Relaxed crystal structures

MnFeB6 (Cm), relaxed in r2SCAN:
{"group": "Cm", "cell": {"a": 7.037, "b": 2.888, "c": 5.836, "beta": 90.29}, "sites": [["Mn", "2a", 0.29, 0, 0.796], ["Fe", "2a", 0.7118, 0, 0.2093], ["B", "2a", 0.0066, 0, 0.72], ["B", "2a", 0.9936, 0, 0.2849], ["B", "2a", 0.1773, 0, 0.4754], ["B", "2a", 0.8225, 0, 0.5319], ["B", "2a", 0.5736, 0, 0.8831], ["B", "2a", 0.4258, 0, 0.1251]]}

Mn3FeAs4 (P-3m1), relaxed in r2SCAN:
{"group": "P-3m1", "cell": {"a": 3.761, "c": 11.108}, "sites": [["Fe", "1a", 0, 0, 0], ["Mn", "1b", 0, 0, 0.5], ["Mn", "2c", 0, 0, 0.2431], ["As", "2d", "1/3", "2/3", 0.1146], ["As", "2d", "2/3", "1/3", 0.3712]]}

Mn3FeTe4 (P-3m1), relaxed in r2SCAN:
{"group": "P-3m1", "cell": {"a": 4.097, "c": 13.067}, "sites": [["Fe", "1a", 0, 0, 0], ["Mn", "1b", 0, 0, 0.5], ["Mn", "2c", 0, 0, 0.2453], ["Te", "2d", "1/3", "2/3", 0.1192], ["Te", "2d", "2/3", "1/3", 0.3726]]}

MnFeB6 (P-6m2), relaxed in r2SCAN:
{"group": "P-6m2", "cell": {"a": 2.816, "c": 8.589}, "sites": [["Mn", "1a", 0, 0, 0], ["Fe", "1b", 0, 0, 0.5], ["B", "2g", 0, 0, 0.2505], ["B", "2h", "1/3", "2/3", 0.1559], ["B", "2h", "1/3", "2/3", 0.3472]]}

MnFeB4 (Pmc21), relaxed in r2SCAN:
{"group": "Pmc2_1", "cell": {"a": 4.791, "b": 3.776, "c": 4.808}, "sites": [["Mn", "2a", 0, 0.6233, 0], ["Fe", "2b", 0.5, 0.8668, 0.0381], ["B", "4c", 0.8196, 0.8596, 0.3632], ["B", "4c", 0.6806, 0.6489, 0.677]]}

Mn2FeSi6 (P4/mmm), relaxed in r2SCAN:
{"group": "P4/mmm", "cell": {"a": 2.722, "c": 15.323}, "sites": [["Fe", "1a", 0, 0, 0], ["Mn", "2g", 0, 0, 0.3326], ["Si", "2h", 0.5, 0.5, 0.0894], ["Si", "2h", 0.5, 0.5, 0.2426], ["Si", "2h", 0.5, 0.5, 0.4231]]}

Mn5Fe3Si16 (Cm), relaxed in r2SCAN:
{"group": "Cm", "cell": {"a": 7.819, "b": 9.875, "c": 7.876, "beta": 89.86}, "sites": [["Mn", "4b", 0, 0.2111, 0], ["Mn", "4b", 0.5, 0.2108, 0.5006], ["Mn", "2a", 0.8148, 0, 0.1842], ["Fe", "2a", 0.6893, 0, 0.6869], ["Fe", "2a", 0.3122, 0, 0.3128], ["Fe", "2a", 0.1893, 0, 0.8124], ["Si", "4b", 0.2752, 0.1262, 0.0493], ["Si", "4b", 0.2254, 0.1259, 0.5501], ["Si", "4b", 0.7753, 0.126, 0.4519], ["Si", "4b", 0.7237, 0.1264, 0.9466], ["Si", "4b", 0.0481, 0.3739, 0.2247], ["Si", "4b", 0.4511, 0.374, 0.7249], ["Si", "4b", 0.5538, 0.374, 0.2768], ["Si", "4b", 0.9505, 0.374, 0.775]]}
